Relaxed point defects in ZrNa2S3 (C2/m)

Each is one defect in a periodic cell, named by the atoms that it adds and removes. Nearby atoms may have rearranged, and its site needn't be the most stable one. Unless it was free, the lattice is the bulk crystal's, which may come from another functional.

One interstitial H atom (HNa16S24Zr8, charge +1), loosely relaxed in r2SCAN+rVV10:
49
Lattice="5.5408 -5.7468 -6.5221 5.5408 5.7468 -6.5221 7.7254 -5.7468 6.502" pbc="T T T"
Na 13.323 -1.818 -9.803
Na 9.944 0.003 -9.795
S 14.312 -3.669 -7.984
S 11.027 -2.053 -8.029
S 7.627 3.682 -7.984
S 7.633 -3.64 -7.91
S 7.916 -0.014 -7.949
Zr 9.031 -1.917 -6.599
Zr 12.224 -3.844 -6.506
Zr 8.865 1.952 -6.549
Zr 5.535 3.751 -6.486
S 13.104 -5.759 -5.081
S 6.455 -5.746 -5.069
S 10.058 -3.678 -5.079
S 13.37 -2.067 -5.061
S 6.692 -1.964 -5.065
S 9.799 0.006 -5.084
S 6.74 2.068 -5.045
H 6.791 -2.143 -3.714
Na 14.381 -7.576 -3.251
Na 11.081 -5.765 -3.26
Na 7.844 -4.085 -3.283
Na 14.363 -3.942 -3.271
Na 11.054 -1.825 -3.301
Na 4.403 1.812 -3.258
Na 4.263 -1.777 -3.209
Na 7.81 0.153 -3.226
S 9.039 -5.763 -1.462
S 5.422 -3.67 -1.519
S 12.051 -3.663 -1.494
S 8.728 -2.086 -1.531
S 5.714 0.01 -1.483
S 12.296 -0.027 -1.497
S 12.095 -7.808 -1.436
Zr 13.164 -9.693 -0.077
Zr 9.953 -7.671 0.011
Na 6.66 -5.725 -0.012
Na 13.223 -5.682 -0.025
Zr 9.931 -3.799 -0.019
Zr 6.624 -1.946 -0.04
Na 3.31 0.003 -0.016
Na 9.924 -0.023 -0.019
S 10.862 -5.73 1.45
S 7.822 -3.661 1.447
S 4.516 -2.061 1.441
S 11.13 -2.066 1.449
S 11.149 -9.44 1.467
Na 8.816 -5.723 3.232
Na 5.532 -3.895 3.24

One interstitial H atom (HNa16S24Zr8, charge -1), loosely relaxed in r2SCAN+rVV10:
49
Lattice="5.5408 -5.7468 -6.5221 5.5408 5.7468 -6.5221 7.7254 -5.7468 6.502" pbc="T T T"
Na 13.233 -1.806 -9.759
Na 9.948 -0.028 -9.806
S 7.65 -3.667 -8.012
S 14.283 -3.697 -8.002
S 10.984 -2.086 -7.986
S 7.974 0.027 -7.932
Na 8.817 -5.686 -6.573
Zr 8.849 -1.931 -6.563
Zr 12.161 -3.91 -6.518
Na 5.57 0.009 -6.518
Na 12.169 -0.003 -6.531
Zr 5.65 3.763 -6.51
Zr 9.136 1.943 -6.426
S 13.095 -5.792 -5.065
S 6.455 -5.735 -5.071
S 10.052 -3.668 -5.059
S 16.671 -3.694 -5.094
S 6.732 -2.078 -5.08
S 13.371 -2.092 -5.064
S 6.795 2.05 -5.053
S 9.799 -0.068 -4.996
Na 14.405 -7.521 -3.265
Na 11.073 -5.696 -3.252
Na 7.78 -3.924 -3.295
Na 14.403 -3.935 -3.255
Na 4.396 -1.759 -3.319
Na 4.461 1.798 -3.269
Na 11.071 -1.836 -3.244
Na 7.712 -0.039 -3.235
S 5.416 -3.642 -1.72
S 12.061 -7.804 -1.484
S 9.014 -5.744 -1.452
S 12.084 -3.686 -1.476
S 12.348 -0.018 -1.47
S 2.165 -2.074 -1.45
S 8.711 -2.105 -1.421
S 5.686 -0.044 -1.429
Zr 13.241 -9.567 -0.035
Zr 9.92 -7.688 -0.012
Zr 9.966 -3.776 -0.017
Na 9.932 -0.035 -0.02
Zr 6.491 -2.155 0.105
H 5.448 -3.716 0.66
S 10.885 -5.758 1.428
S 7.887 -3.717 1.54
S 11.182 -2.079 1.456
S 4.363 -1.808 1.545
Na 8.856 -5.8 3.259
Na 5.495 -3.894 3.253
